Relaxed structures: R-3m SrCN2(01-12) on P63mc ZnO(11-20)

4 cells of SrCN2(01-12) on 3 of ZnO(11-20), with [01-1-1] along [1-100]; the film is strained by +1.2% and −1.3% in the plane and −0.3% along its normal. The learned potential PET-MAD placed the film on the substrate, for up to three pairs of terminations. DFT then relaxed up to 6 Å on each side of the interface, with the rest of the substrate held and the rest of the film rigid, and the same atoms of each slab alone.

The interface (24 C, 48 N, 84 O, 24 Sr and 84 Zn atoms), relaxed in r2SCAN+rVV10:
264
Lattice="0 5.5981 0 -15.6056 0 0 0 0 53.76" pbc="T T F"
O -12.363 0.98 7.405
O -7.161 0.98 7.405
O -1.959 0.98 7.405
O -14.964 4.628 7.408
O -9.762 4.628 7.408
O -4.56 4.628 7.408
Zn -10.541 0.711 7.651
Zn -5.339 0.711 7.651
Zn -0.137 0.711 7.651
Zn -13.14 4.895 7.653
Zn -7.938 4.895 7.653
Zn -2.737 4.895 7.653
O -14.975 1.843 9.027
O -9.773 1.843 9.027
O -4.571 1.843 9.027
Zn -13.005 1.911 8.976
Zn -7.803 1.911 8.976
Zn -2.601 1.911 8.976
Zn -10.404 3.692 8.975
Zn -5.202 3.692 8.975
Zn 0 3.692 8.975
O -12.373 3.761 9.026
O -7.171 3.761 9.026
O -1.97 3.761 9.026
O -12.387 0.95 10.623
O -7.186 0.95 10.623
O -1.984 0.95 10.623
O -14.988 4.651 10.624
O -9.786 4.651 10.624
O -4.584 4.651 10.624
Zn -10.413 0.916 10.657
Zn -5.211 0.916 10.657
Zn -0.009 0.916 10.657
Zn -13.013 4.683 10.659
Zn -7.811 4.683 10.659
Zn -2.61 4.683 10.659
O -14.978 1.866 12.246
Zn -13.003 1.866 12.246
O -9.776 1.866 12.246
Zn -7.801 1.866 12.246
O -4.574 1.866 12.246
Zn -2.599 1.866 12.246
Zn -15.604 3.732 12.246
O -12.377 3.732 12.246
Zn -10.402 3.732 12.246
O -7.175 3.732 12.246
Zn -5.2 3.732 12.246
O -1.974 3.732 12.246
Zn -15.604 0.933 13.862
O -12.377 0.933 13.862
Zn -10.402 0.933 13.862
O -7.175 0.933 13.862
Zn -5.2 0.933 13.862
O -1.974 0.933 13.862
O -14.978 4.665 13.862
Zn -13.003 4.665 13.862
O -9.776 4.665 13.862
Zn -7.801 4.665 13.862
O -4.574 4.665 13.862
Zn -2.599 4.665 13.862
O -14.978 1.866 15.478
Zn -13.003 1.866 15.478
O -9.776 1.866 15.478
Zn -7.801 1.866 15.478
O -4.574 1.866 15.478
Zn -2.599 1.866 15.478
Zn -15.604 3.732 15.478
O -12.377 3.732 15.478
Zn -10.402 3.732 15.478
O -7.175 3.732 15.478
Zn -5.2 3.732 15.478
O -1.974 3.732 15.478
Zn -15.604 0.933 17.094
O -12.377 0.933 17.094
Zn -10.402 0.933 17.094
O -7.175 0.933 17.094
Zn -5.2 0.933 17.094
O -1.974 0.933 17.094
O -14.978 4.665 17.094
Zn -13.003 4.665 17.094
O -9.776 4.665 17.094
Zn -7.801 4.665 17.094
O -4.574 4.665 17.094
Zn -2.599 4.665 17.094
O -14.978 1.866 18.71
Zn -13.003 1.866 18.71
O -9.776 1.866 18.71
Zn -7.801 1.866 18.71
O -4.574 1.866 18.71
Zn -2.599 1.866 18.71
Zn -15.604 3.732 18.71
O -12.377 3.732 18.71
Zn -10.402 3.732 18.71
O -7.175 3.732 18.71
Zn -5.2 3.732 18.71
O -1.974 3.732 18.71
Zn -15.604 0.933 20.326
O -12.377 0.933 20.326
Zn -10.402 0.933 20.326
O -7.175 0.933 20.326
Zn -5.2 0.933 20.326
O -1.974 0.933 20.326
O -14.978 4.665 20.326
Zn -13.003 4.665 20.326
O -9.776 4.665 20.326
Zn -7.801 4.665 20.326
O -4.574 4.665 20.326
Zn -2.599 4.665 20.326
O -14.978 1.866 21.942
Zn -13.003 1.866 21.942
O -9.776 1.866 21.942
Zn -7.801 1.866 21.942
O -4.574 1.866 21.942
Zn -2.599 1.866 21.942
Zn -15.604 3.732 21.942
O -12.377 3.732 21.942
Zn -10.402 3.732 21.942
O -7.175 3.732 21.942
Zn -5.2 3.732 21.942
O -1.974 3.732 21.942
Zn -15.595 0.918 23.533
Zn -10.401 0.908 23.547
Zn -5.223 0.942 23.549
O -14.948 4.668 23.524
Zn -2.605 4.696 23.53
O -12.376 0.935 23.573
O -7.191 0.944 23.568
O -1.964 0.953 23.556
O -9.786 4.632 23.582
Zn -12.97 4.657 23.573
Zn -7.814 4.674 23.55
O -4.578 4.68 23.55
O -14.951 1.832 25.143
O -4.58 1.88 25.149
Zn -2.612 1.934 25.136
Zn -15.582 3.684 25.072
Zn -5.226 3.736 25.133
O -1.948 3.785 25.136
Zn -12.97 1.844 25.22
O -9.784 1.786 25.183
Zn -7.814 1.888 25.193
O -12.358 3.716 25.18
Zn -10.384 3.661 25.199
O -7.194 3.764 25.181
Zn -0.03 0.791 26.671
O -14.885 4.592 26.696
Zn -2.596 4.769 26.736
Zn -10.392 0.812 26.813
Zn -5.159 0.903 26.777
O -7.119 0.993 26.798
O -1.988 1.039 26.763
Zn -12.902 4.643 26.842
O -4.564 4.632 26.791
Zn -7.859 4.759 26.773
O -12.382 0.953 26.899
O -9.813 4.517 26.88
Zn -0.081 3.388 27.948
Zn -5.388 3.451 28.097
O -9.597 1.621 28.338
O -15.112 1.659 28.315
O -4.461 1.835 28.344
Zn -2.542 2.124 28.331
O -1.825 3.964 28.291
Zn -13.165 1.957 28.413
Zn -7.737 2.003 28.408
Zn -10.409 3.357 28.423
O -12.325 3.728 28.443
O -7.199 3.908 28.383
N -6.715 1.562 30.202
N -2.249 1.781 30.357
Sr -0.301 0.148 30.451
Sr -4.309 0.227 30.545
N -13.455 1.558 30.464
Sr -8.161 5.173 30.515
C -6.303 2.64 30.647
N -10.068 3.538 30.585
Sr -12.017 5.167 30.621
C -13.867 2.68 30.766
C -2.303 2.956 30.767
C -10.077 2.321 30.904
N -5.882 3.718 31.041
N -14.272 3.803 31.032
N -2.361 4.108 31.141
N -10.086 1.173 31.255
N -0.259 0.048 33.115
N -4.358 0.053 33.145
N -8.128 5.318 33.186
N -12.022 5.313 33.264
C -8.098 0.862 33.64
C -0.35 1.163 33.625
Sr -10.08 3.622 33.597
C -12.063 0.87 33.683
C -4.243 1.168 33.651
Sr -14.044 3.83 33.664
Sr -6.147 3.811 33.658
Sr -2.288 4.074 33.68
N -12.109 2.026 34.108
N -8.063 2.006 34.099
N -4.128 2.285 34.149
N -0.444 2.279 34.134
N -13.99 3.999 36.245
N -10.088 3.999 36.245
N -6.187 3.999 36.245
N -2.286 3.999 36.245
Sr -12.039 2.327 36.743
Sr -8.138 2.327 36.743
Sr -4.236 2.327 36.743
Sr -0.335 2.327 36.743
C -13.99 5.126 36.743
C -10.088 5.126 36.743
C -6.187 5.126 36.743
C -2.286 5.126 36.743
N -13.99 0.655 37.241
N -10.088 0.655 37.241
N -6.187 0.655 37.241
N -2.286 0.655 37.241
N -12.039 2.571 39.354
N -8.138 2.571 39.354
N -4.236 2.571 39.354
N -0.335 2.571 39.354
Sr -13.99 0.899 39.852
Sr -10.088 0.899 39.852
Sr -6.187 0.899 39.852
Sr -2.286 0.899 39.852
C -12.039 3.698 39.852
C -8.138 3.698 39.852
C -4.236 3.698 39.852
C -0.335 3.698 39.852
N -12.039 4.825 40.35
N -8.138 4.825 40.35
N -4.236 4.825 40.35
N -0.335 4.825 40.35
N -13.991 1.065 42.481
N -10.089 1.065 42.481
N -6.188 1.065 42.481
N -2.286 1.065 42.481
C -13.991 2.202 42.94
C -10.089 2.202 42.94
C -6.188 2.202 42.94
C -2.286 2.202 42.94
Sr -12.039 5.006 42.986
Sr -8.137 5.006 42.986
Sr -4.236 5.006 42.986
Sr -0.334 5.006 42.986
N -13.991 3.341 43.395
N -10.089 3.341 43.395
N -6.188 3.341 43.395
N -2.286 3.341 43.395
N -12.034 5.053 45.654
N -8.133 5.053 45.654
N -4.232 5.053 45.654
N -0.33 5.053 45.654
C -12.035 0.64 46.013
C -8.134 0.64 46.013
C -4.232 0.64 46.013
C -0.331 0.64 46.013
Sr -13.985 3.383 45.964
Sr -10.084 3.383 45.964
Sr -6.183 3.383 45.964
Sr -2.281 3.383 45.964
N -12.036 1.814 46.339
N -8.134 1.814 46.339
N -4.233 1.814 46.339
N -0.332 1.814 46.339

The strained slab of R-3m SrCN2(01-12) alone (24 C, 48 N and 24 Sr atoms), relaxed in r2SCAN+rVV10:
96
Lattice="0 5.5981 0 -15.6056 0 0 0 0 30.24" pbc="T T F"
N -13.99 1.371 7.11
N -10.089 1.371 7.11
N -6.187 1.371 7.11
N -2.286 1.371 7.11
C -13.99 2.546 7.439
C -10.089 2.546 7.439
C -6.187 2.546 7.439
C -2.286 2.546 7.439
Sr -12.039 5.403 7.467
Sr -8.138 5.403 7.467
Sr -4.237 5.403 7.467
Sr -0.335 5.403 7.467
N -13.99 3.736 7.785
N -10.088 3.736 7.785
N -6.187 3.736 7.785
N -2.286 3.736 7.785
N -12.038 5.435 10.031
N -8.137 5.435 10.031
N -4.235 5.435 10.031
N -0.334 5.435 10.031
Sr -13.988 3.766 10.444
Sr -10.087 3.766 10.444
Sr -6.186 3.766 10.444
Sr -2.284 3.766 10.444
C -12.038 0.977 10.493
C -8.136 0.977 10.493
C -4.235 0.977 10.493
C -0.334 0.977 10.493
N -12.038 2.117 10.949
N -8.136 2.117 10.949
N -4.235 2.117 10.949
N -0.334 2.117 10.949
N -13.986 3.971 13.07
N -10.084 3.971 13.07
N -6.183 3.971 13.07
N -2.281 3.971 13.07
Sr -12.035 2.3 13.568
Sr -8.133 2.3 13.568
Sr -4.232 2.3 13.568
Sr -0.331 2.3 13.568
C -13.986 5.098 13.568
C -10.084 5.098 13.568
C -6.183 5.098 13.568
C -2.281 5.098 13.568
N -13.986 0.628 14.066
N -10.084 0.628 14.066
N -6.183 0.628 14.066
N -2.281 0.628 14.066
N -12.035 2.543 16.18
N -8.133 2.543 16.18
N -4.232 2.543 16.18
N -0.331 2.543 16.18
Sr -13.986 0.871 16.678
Sr -10.084 0.871 16.678
Sr -6.183 0.871 16.678
Sr -2.281 0.871 16.678
C -12.035 3.67 16.678
C -8.133 3.67 16.678
C -4.232 3.67 16.678
C -0.331 3.67 16.678
N -12.035 4.798 17.176
N -8.133 4.798 17.176
N -4.232 4.798 17.176
N -0.331 4.798 17.176
N -13.986 1.037 19.306
N -10.085 1.037 19.306
N -6.184 1.037 19.306
N -2.282 1.037 19.306
C -13.986 2.174 19.766
C -10.085 2.174 19.766
C -6.184 2.174 19.766
C -2.282 2.174 19.766
Sr -12.034 4.979 19.811
Sr -8.133 4.979 19.811
Sr -4.232 4.979 19.811
Sr -0.33 4.979 19.811
N -13.986 3.314 20.22
N -10.085 3.314 20.22
N -6.184 3.314 20.22
N -2.282 3.314 20.22
N -12.03 5.026 22.48
N -8.129 5.026 22.48
N -4.227 5.026 22.48
N -0.326 5.026 22.48
C -12.031 0.613 22.838
C -8.13 0.613 22.838
C -4.228 0.613 22.838
C -0.327 0.613 22.838
Sr -13.981 3.356 22.79
Sr -10.08 3.356 22.79
Sr -6.178 3.356 22.79
Sr -2.277 3.356 22.79
N -12.032 1.786 23.164
N -8.13 1.786 23.164
N -4.229 1.786 23.164
N -0.328 1.786 23.164
